Relaxed crystal structures

U2Pd2Sn (P4/mbm), relaxed in r2SCAN:
{"group": "P4/mbm", "cell": {"a": 7.769, "c": 3.777}, "sites": [["U", "4g", 0.1781, 0.6781, 0], ["Pd", "4h", 0.3743, 0.8743, 0.5], ["Sn", "2b", 0, 0, 0.5]]}

Ti2Ni2Sn (P4/mbm), relaxed in r2SCAN:
{"group": "P4/mbm", "cell": {"a": 6.834, "c": 3.156}, "sites": [["Ti", "4g", 0.1653, 0.6653, 0], ["Ni", "4h", 0.374, 0.874, 0.5], ["Sn", "2b", 0, 0, 0.5]]}

Ti2Co2Sn (P4/mbm), relaxed in r2SCAN:
{"group": "P4/mbm", "cell": {"a": 6.941, "c": 3.069}, "sites": [["Ti", "4g", 0.1656, 0.6656, 0], ["Co", "4h", 0.3746, 0.8746, 0.5], ["Sn", "2b", 0, 0, 0.5]]}

U2Fe2Sn (P4/mbm), no spin, relaxed in r2SCAN:
{"group": "P4/mbm", "cell": {"a": 7.244, "c": 3.325}, "sites": [["U", "4g", 0.1655, 0.6655, 0], ["Fe", "4h", 0.3653, 0.8653, 0.5], ["Sn", "2b", 0, 0, 0.5]]}

Ti2Pd2Sn (P4/mbm), relaxed in r2SCAN:
{"group": "P4/mbm", "cell": {"a": 7.301, "c": 3.186}, "sites": [["Ti", "4g", 0.1679, 0.6679, 0], ["Pd", "4h", 0.3705, 0.8705, 0.5], ["Sn", "2b", 0, 0, 0.5]]}

Mg2Ir2Sn (P4/mbm), relaxed in r2SCAN:
{"group": "P4/mbm", "cell": {"a": 7.307, "c": 3.195}, "sites": [["Mg", "4g", 0.1378, 0.6378, 0], ["Ir", "4h", 0.34, 0.84, 0.5], ["Sn", "2b", 0, 0, 0.5]]}

Mg2Pt2Sn (P4/mbm), relaxed in r2SCAN:
{"group": "P4/mbm", "cell": {"a": 7.561, "c": 3.092}, "sites": [["Mg", "4g", 0.1457, 0.6457, 0], ["Pt", "4h", 0.3502, 0.8502, 0.5], ["Sn", "2b", 0, 0, 0.5]]}

Np2Ru2Sn (P4/mbm), relaxed in r2SCAN:
{"group": "P4/mbm", "cell": {"a": 7.459, "c": 3.699}, "sites": [["Np", "4g", 0.1666, 0.6666, 0], ["Ru", "4h", 0.3582, 0.8582, 0.5], ["Sn", "2b", 0, 0, 0.5]]}

Sc2Co2Sn (P4/mbm), relaxed in r2SCAN:
{"group": "P4/mbm", "cell": {"a": 7.118, "c": 3.401}, "sites": [["Sc", "4g", 0.1788, 0.6788, 0], ["Co", "4h", 0.3872, 0.8872, 0.5], ["Sn", "2b", 0, 0, 0.5]]}

Sc2Co2Sn (P4/mbm), no spin, relaxed in r2SCAN:
{"group": "P4/mbm", "cell": {"a": 6.813, "c": 3.605}, "sites": [["Sc", "4g", 0.1798, 0.6798, 0], ["Co", "4h", 0.3853, 0.8853, 0.5], ["Sn", "2b", 0, 0, 0.5]]}

Ti2Cu2Sn (P4/mbm), relaxed in r2SCAN:
{"group": "P4/mbm", "cell": {"a": 6.897, "c": 3.271}, "sites": [["Ti", "4g", 0.169, 0.669, 0], ["Cu", "4h", 0.3762, 0.8762, 0.5], ["Sn", "2b", 0, 0, 0.5]]}

ScTiNi2Sn (P4/mbm), relaxed in r2SCAN:
{"group": "P4/mbm", "cell": {"a": 6.966, "c": 6.542}, "sites": [["Sc", "4g", 0.1645, 0.6645, 0], ["Ti", "4h", 0.1631, 0.6631, 0.5], ["Ni", "8k", 0.3736, 0.8736, 0.2865], ["Sn", "4e", 0, 0, 0.2569]]}

Np2Ni2Sn (P4/mbm), relaxed in r2SCAN:
{"group": "P4/mbm", "cell": {"a": 7.323, "c": 3.759}, "sites": [["Np", "4g", 0.1794, 0.6794, 0], ["Ni", "4h", 0.3792, 0.8792, 0.5], ["Sn", "2b", 0, 0, 0.5]]}
